Relaxed structures: R-3m Bi(01-15) on Pnma LaAsTe(101)

3 cells of Bi(01-15) on 2 of LaAsTe(101), with [12-3-1] along [010]; the film is strained by +4.8% and +0.0% in the plane and −2.5% along its normal. The learned potential PET-MAD placed the film on the substrate, for up to three pairs of terminations. DFT then relaxed up to 6 Å on each side of the interface, with the rest of the substrate held and the rest of the film rigid, and the same atoms of each slab alone.

The interface (As32Bi36La32Te32), relaxed in r2SCAN+rVV10:
132
Lattice="-8.3667 0 0 -4.1834 -13.0274 0 0 0 50.4" pbc="T T F"
Te -9.426 -11.731 6.776
Te -5.242 -11.731 6.776
La -7.335 -9.368 7.301
La -3.152 -9.368 7.301
Te -7.312 -6.29 8.015
Te -3.128 -6.29 8.015
As -5.241 -2.706 8.837
As -1.058 -2.706 8.837
La -7.327 -0.194 8.876
La -3.143 -0.194 8.876
As -9.431 -8.588 9.403
As -5.248 -8.588 9.403
As -11.512 -10.084 10.086
As -7.329 -10.084 10.086
La -9.408 -5.398 10.315
La -5.225 -5.398 10.315
As -7.33 -2.834 10.365
As -3.146 -2.834 10.365
Te -9.415 -12.522 11.243
Te -5.231 -12.522 11.243
La -9.413 -9.336 12.376
La -5.229 -9.336 12.376
Te -7.321 -6.86 12.433
Te -3.138 -6.86 12.433
Te -9.413 -3.492 13.167
Te -5.229 -3.492 13.167
La -7.321 -1.016 13.224
La -3.138 -1.016 13.224
Te -11.504 -10.89 14.326
Te -7.321 -10.89 14.326
As -9.413 -7.465 15.143
As -5.229 -7.465 15.143
La -7.321 -4.961 15.182
La -3.138 -4.961 15.182
As -5.229 -0.316 15.628
As -1.046 -0.316 15.628
As -7.321 -1.797 16.253
As -3.138 -1.797 16.253
La -9.413 -10.179 16.699
La -5.229 -10.179 16.699
As -7.321 -7.676 16.738
As -3.138 -7.676 16.738
Te -9.413 -4.25 17.555
Te -5.229 -4.25 17.555
Te -11.504 -11.648 18.714
Te -7.321 -11.648 18.714
La -5.229 -1.097 18.657
La -1.046 -1.097 18.657
Te -9.413 -8.281 19.448
Te -5.229 -8.281 19.448
La -7.321 -5.804 19.505
La -3.138 -5.804 19.505
Te -7.321 -2.651 20.607
Te -3.138 -2.651 20.607
As -9.413 -12.253 21.424
As -5.229 -12.253 21.424
La -7.321 -9.75 21.463
La -3.138 -9.75 21.463
As -9.413 -5.104 21.909
As -5.229 -5.104 21.909
As -7.321 -6.586 22.534
As -3.138 -6.586 22.534
As -11.504 -12.464 23.019
As -7.321 -12.464 23.019
La -5.229 -1.94 22.98
La -1.046 -1.94 22.98
Te -9.413 -9.039 23.836
Te -5.229 -9.039 23.836
La -9.413 -5.885 24.938
La -5.229 -5.885 24.938
Te -7.321 -3.409 24.995
Te -3.138 -3.409 24.995
Te -5.229 -0.042 25.729
Te -1.046 -0.042 25.729
La -11.504 -10.593 25.786
La -7.321 -10.593 25.786
Te -7.296 -7.434 26.829
Te -3.134 -7.435 26.833
As -9.42 -4.008 27.716
As -5.221 -4.024 27.735
La -3.14 -1.477 27.844
La -7.319 -1.47 27.86
As -5.214 -9.885 28.077
As -9.391 -9.915 28.186
As -11.428 -11.41 28.806
As -7.288 -11.41 28.812
La -9.377 -6.719 29.113
La -5.199 -6.729 29.158
As -7.308 -4.204 29.333
As -3.134 -4.196 29.327
Te -5.227 -0.681 30.22
Te -1.066 -0.642 30.184
La -5.149 -10.545 30.936
La -9.36 -10.657 31.091
Te -7.342 -8.177 31.102
Te -2.977 -8.136 31.154
Bi -6.096 -3.79 32.94
Bi -11.725 -12.463 33.217
Bi -5.025 -8.087 33.613
Bi -8.642 -2.242 33.59
Bi -5.993 -11.029 34.128
Bi -7.463 -6.321 34.065
Bi -9.235 -9.357 34.879
Bi -3.659 -0.746 34.922
Bi -2.279 -5.092 34.961
Bi -4.778 -3.49 35.712
Bi -10.239 -12.096 35.861
Bi -3.245 -7.807 36.024
Bi -7.992 -1.939 36.629
Bi -5.184 -10.646 37.005
Bi -6.621 -6.156 36.993
Bi -7.724 -8.981 37.549
Bi -9.188 -4.59 37.604
Bi -2.14 -0.444 37.563
Bi -9.167 -11.853 39.171
Bi -10.561 -7.511 39.171
Bi -3.589 -3.168 39.171
Bi -3.345 -10.272 39.863
Bi -4.739 -5.93 39.863
Bi -6.134 -1.587 39.863
Bi -6.673 -8.735 41.072
Bi -8.067 -4.392 41.072
Bi -1.095 -0.05 41.072
Bi -7.758 -11.477 41.866
Bi -9.152 -7.134 41.866
Bi -2.18 -2.792 41.866
Bi -11.11 -10.027 42.877
Bi -4.137 -5.685 42.877
Bi -5.532 -1.343 42.877
Bi -12.167 -12.762 43.716
Bi -5.195 -8.42 43.716
Bi -6.589 -4.077 43.716

The strained slab of R-3m Bi(01-15) alone (Bi36), relaxed in r2SCAN+rVV10:
36
Lattice="-8.3667 0 0 -4.1834 -13.0274 0 0 0 24" pbc="T T F"
Bi -11.586 -12.483 6.74
Bi -4.615 -8.14 6.74
Bi -6.009 -3.798 6.739
Bi -5.717 -10.9 7.473
Bi -7.112 -6.557 7.473
Bi -8.507 -2.215 7.473
Bi -9.134 -9.425 8.516
Bi -2.162 -5.082 8.516
Bi -3.557 -0.739 8.517
Bi -10.175 -12.157 9.405
Bi -3.202 -7.814 9.405
Bi -4.596 -3.472 9.405
Bi -5.108 -10.642 10.444
Bi -6.503 -6.3 10.444
Bi -7.897 -1.958 10.444
Bi -7.65 -9.065 11.144
Bi -9.045 -4.722 11.144
Bi -2.072 -0.38 11.144
Bi -9.11 -11.936 12.738
Bi -10.505 -7.594 12.738
Bi -3.532 -3.252 12.738
Bi -11.655 -10.356 13.429
Bi -4.682 -6.013 13.429
Bi -6.077 -1.671 13.429
Bi -6.616 -8.818 14.639
Bi -8.01 -4.475 14.639
Bi -1.038 -0.133 14.639
Bi -7.701 -11.56 15.432
Bi -9.095 -7.218 15.432
Bi -2.123 -2.875 15.432
Bi -11.053 -10.111 16.443
Bi -4.081 -5.768 16.443
Bi -5.475 -1.426 16.443
Bi -12.11 -12.845 17.283
Bi -5.138 -8.503 17.283
Bi -6.532 -4.16 17.283
